Relaxed structures: P4/mmm TiAlN2(001) [rock salt (100)] on Im-3m W(100)

5 cells of TiAlN2(001) on 4 of W(100), with [2-10] along [001]; the film is strained by −3.4% and −3.4% in the plane and +3.1% along its normal. The learned potential PET-MAD placed the film on the substrate, for up to three pairs of terminations. DFT then relaxed up to 6 Å on each side of the interface, with the rest of the substrate held and the rest of the film rigid, and the same atoms of each slab alone.

The interface (15 Al, 30 N, 15 Ti and 32 W atoms), relaxed in r2SCAN+rVV10:
92
Lattice="6.3177 0 0 0 6.3177 0 0 0 38.4" pbc="T T F"
W 1.586 1.579 7.188
W 4.745 1.579 7.188
W 1.586 4.738 7.188
W 4.745 4.738 7.188
W 0.002 0.001 8.583
W 3.161 0.001 8.583
W 0.002 3.159 8.583
W 3.161 3.159 8.583
W 1.58 1.579 10.234
W 4.739 1.579 10.234
W 1.58 4.738 10.234
W 4.739 4.738 10.234
W 0 0 11.777
W 3.159 0 11.777
W 0 3.159 11.777
W 3.159 3.159 11.777
W 4.739 1.579 13.348
W 1.58 4.738 13.348
W 1.58 1.579 13.386
W 4.739 4.738 13.383
W 3.167 0.008 14.94
W 3.152 3.166 14.94
W 6.311 3.151 14.94
W 0.008 6.311 14.94
W 4.739 1.58 16.417
W 1.58 4.739 16.417
W 1.58 1.58 16.638
W 4.739 4.739 16.617
W 3.485 0.337 18.199
W 5.993 2.822 18.199
W 2.823 3.485 18.199
W 0.338 5.993 18.199
Ti 1.581 1.58 20
Ti 5.332 0.305 20.321
Ti 4.148 2.856 20.321
Ti 0.305 4.147 20.321
Ti 2.856 5.331 20.322
N 3.454 0.932 20.447
N 6.025 2.228 20.447
N 2.229 3.453 20.447
N 0.933 6.025 20.447
N 4.74 4.739 20.76
Al 3.455 0.943 22.496
Al 6.025 2.217 22.496
Al 2.218 3.454 22.496
Al 0.944 6.024 22.496
N 5.378 0.351 22.623
N 1.581 1.58 22.606
N 4.101 2.81 22.623
N 0.351 4.101 22.623
Al 4.74 4.739 22.619
N 2.811 5.378 22.624
Ti 5.376 0.329 24.749
Ti 4.104 2.831 24.749
Ti 0.33 4.103 24.749
N 4.74 4.739 24.74
Ti 2.832 5.375 24.749
N 3.474 0.944 24.81
Ti 1.581 1.58 24.752
N 6.005 2.217 24.81
N 2.218 3.474 24.81
N 0.944 6.004 24.81
N 5.372 0.317 26.926
Al 3.476 0.949 26.926
N 1.581 1.58 26.926
Al 6.003 2.212 26.926
N 4.108 2.844 26.926
Al 2.213 3.476 26.926
N 0.318 4.107 26.926
Al 4.74 4.739 26.926
N 2.845 5.371 26.926
Al 0.949 6.003 26.926
Ti 5.372 0.316 29.068
N 3.477 0.947 29.068
Ti 1.581 1.579 29.068
N 6.004 2.211 29.068
Ti 4.108 2.843 29.068
N 2.213 3.474 29.068
Ti 0.318 4.106 29.068
N 4.74 4.738 29.068
Ti 2.845 5.37 29.068
N 0.95 6.002 29.068
Al 3.475 0.951 31.202
Al 6.002 2.214 31.202
Al 2.211 3.478 31.202
Al 4.738 4.741 31.202
Al 0.948 6.005 31.202
N 5.367 0.316 31.287
N 1.576 1.58 31.287
N 4.103 2.843 31.287
N 0.313 4.107 31.287
N 2.84 5.37 31.287

The strained slab of P4/mmm TiAlN2(001) [rock salt (100)] alone (15 Al, 30 N and 15 Ti atoms), relaxed in r2SCAN+rVV10:
60
Lattice="6.3177 0 0 0 6.3177 0 0 0 24" pbc="T T F"
N 3.478 0.949 6.607
N 6.005 2.212 6.606
N 2.214 3.476 6.607
N 4.741 4.739 6.607
N 0.95 6.003 6.608
Ti 5.373 0.317 6.665
Ti 1.582 1.581 6.664
Ti 4.109 2.844 6.664
Ti 0.319 4.107 6.665
Ti 2.846 5.371 6.665
N 5.373 0.318 8.742
N 1.583 1.581 8.742
N 4.11 2.845 8.742
N 0.319 4.108 8.742
N 2.846 5.372 8.742
Al 3.478 0.95 8.758
Al 6.005 2.213 8.758
Al 2.215 3.477 8.758
Al 4.742 4.74 8.758
Al 0.951 6.004 8.758
Ti 5.374 0.318 10.892
N 3.479 0.95 10.884
Ti 1.584 1.581 10.892
N 6.006 2.213 10.884
Ti 4.111 2.845 10.892
N 2.216 3.477 10.884
Ti 0.32 4.108 10.892
N 4.743 4.74 10.884
Ti 2.847 5.372 10.892
N 0.952 6.004 10.884
N 5.375 0.318 13.03
Al 3.48 0.95 13.03
N 1.585 1.582 13.03
Al 6.007 2.213 13.03
N 4.112 2.845 13.03
Al 2.216 3.477 13.03
N 0.321 4.109 13.03
Al 4.743 4.74 13.03
N 2.848 5.372 13.03
Al 0.953 6.004 13.03
Ti 5.375 0.317 15.172
N 3.48 0.949 15.171
Ti 1.585 1.58 15.172
N 6.007 2.212 15.171
Ti 4.112 2.844 15.172
N 2.217 3.476 15.171
Ti 0.321 4.107 15.172
N 4.744 4.739 15.171
Ti 2.848 5.371 15.172
N 0.953 6.003 15.171
Al 3.478 0.952 17.305
Al 6.005 2.215 17.305
Al 2.215 3.479 17.305
Al 4.742 4.742 17.305
Al 0.951 6.006 17.305
N 5.37 0.318 17.39
N 1.58 1.581 17.39
N 4.107 2.845 17.39
N 0.316 4.108 17.39
N 2.843 5.372 17.39

The interface (15 Al, 30 N, 15 Ti and 32 W atoms), relaxed in r2SCAN+rVV10:
92
Lattice="6.3177 0 0 0 6.3177 0 0 0 38.4" pbc="T T F"
W 1.586 1.579 7.22
W 4.745 1.579 7.22
W 1.586 4.738 7.22
W 4.745 4.738 7.22
W 0.002 0.001 8.615
W 3.161 0.001 8.615
W 0.002 3.159 8.615
W 3.161 3.159 8.615
W 1.58 1.579 10.265
W 4.739 1.579 10.265
W 1.58 4.738 10.265
W 4.739 4.738 10.265
W 0 0 11.809
W 3.159 0 11.809
W 0 3.159 11.809
W 3.159 3.159 11.809
W 1.579 1.579 13.426
W 4.738 1.579 13.391
W 1.579 4.738 13.39
W 4.738 4.738 13.42
W 3.167 0.012 14.966
W 6.31 3.147 14.966
W 3.147 3.167 14.966
W 0.012 6.31 14.966
W 4.739 1.579 16.478
W 1.58 4.738 16.478
W 4.738 4.739 16.642
W 1.58 1.58 16.712
W 3.456 0.262 18.176
W 6.021 2.897 18.176
W 2.897 3.456 18.176
W 0.262 6.021 18.176
Al 1.58 1.58 19.88
Al 5.304 0.3 20.394
N 3.451 0.903 20.444
N 6.026 2.257 20.444
Al 4.173 2.86 20.394
N 2.257 3.451 20.444
Al 0.3 4.173 20.393
Al 2.86 5.304 20.395
N 0.902 6.026 20.444
N 4.739 4.739 20.686
Ti 3.446 0.954 22.539
Ti 6.031 2.206 22.539
Ti 2.206 3.446 22.539
Ti 0.954 6.032 22.539
Ti 4.739 4.739 22.613
N 5.361 0.33 22.673
N 4.115 2.83 22.673
N 0.329 4.116 22.674
N 2.83 5.362 22.673
N 1.579 1.58 22.765
Al 5.37 0.323 24.753
N 3.48 0.944 24.786
Al 1.58 1.58 24.762
N 5.997 2.216 24.786
Al 4.107 2.836 24.753
N 2.216 3.481 24.786
Al 0.323 4.107 24.752
N 4.738 4.739 24.811
Al 2.836 5.371 24.752
N 0.943 5.998 24.786
N 5.37 0.316 26.936
Ti 3.475 0.948 26.936
N 1.58 1.58 26.936
Ti 6.002 2.212 26.936
N 4.107 2.844 26.936
Ti 2.211 3.475 26.936
N 0.316 4.107 26.936
Ti 4.739 4.739 26.936
N 2.843 5.371 26.936
Ti 0.948 6.002 26.936
Al 5.369 0.317 29.06
N 3.473 0.948 29.065
Al 1.579 1.581 29.06
N 6 2.212 29.065
Al 4.106 2.844 29.06
N 2.21 3.475 29.065
Al 0.315 4.108 29.06
N 4.737 4.739 29.065
Al 2.842 5.371 29.06
N 0.946 6.002 29.065
Ti 3.472 0.948 31.113
Ti 5.999 2.211 31.113
Ti 2.208 3.475 31.113
Ti 4.735 4.739 31.113
Ti 0.945 6.002 31.113
N 5.368 0.316 31.215
N 1.577 1.58 31.215
N 4.104 2.843 31.215
N 0.314 4.107 31.215
N 2.841 5.37 31.215

The strained slab of P4/mmm TiAlN2(001) [rock salt (100)] alone (15 Al, 30 N and 15 Ti atoms), relaxed in r2SCAN+rVV10:
60
Lattice="6.3177 0 0 0 6.3177 0 0 0 24" pbc="T T F"
N 3.481 0.955 6.593
N 6.008 2.218 6.593
N 2.218 3.482 6.593
N 4.745 4.746 6.593
N 0.954 6.009 6.593
Al 5.377 0.323 6.691
Al 1.586 1.587 6.691
Al 4.113 2.85 6.691
Al 0.323 4.114 6.691
Al 2.85 5.377 6.691
N 5.377 0.323 8.8
Ti 3.482 0.955 8.804
N 1.586 1.587 8.799
Ti 6.008 2.218 8.804
N 4.113 2.85 8.8
Ti 2.218 3.482 8.804
N 0.323 4.114 8.8
Ti 4.745 4.746 8.804
N 2.85 5.377 8.8
Ti 0.954 6.009 8.804
Al 5.377 0.323 10.951
N 3.482 0.955 10.964
Al 1.586 1.587 10.951
N 6.009 2.218 10.964
Al 4.113 2.85 10.951
N 2.218 3.482 10.964
Al 0.323 4.114 10.951
N 4.745 4.745 10.964
Al 2.85 5.377 10.951
N 0.955 6.009 10.964
N 5.377 0.323 13.106
Ti 3.482 0.955 13.106
N 1.586 1.587 13.106
Ti 6.009 2.218 13.106
N 4.114 2.85 13.106
Ti 2.218 3.482 13.106
N 0.323 4.114 13.106
Ti 4.745 4.745 13.106
N 2.85 5.377 13.106
Ti 0.955 6.009 13.106
Al 5.376 0.324 15.23
N 3.48 0.955 15.235
Al 1.586 1.587 15.23
N 6.007 2.218 15.235
Al 4.113 2.851 15.23
N 2.216 3.482 15.235
Al 0.322 4.114 15.23
N 4.744 4.745 15.235
Al 2.849 5.378 15.23
N 0.953 6.009 15.235
Ti 3.479 0.955 17.283
Ti 6.006 2.218 17.283
Ti 2.215 3.482 17.283
Ti 4.742 4.745 17.283
Ti 0.952 6.009 17.283
N 5.375 0.323 17.385
N 1.584 1.586 17.385
N 4.111 2.85 17.385
N 0.321 4.114 17.385
N 2.848 5.377 17.385
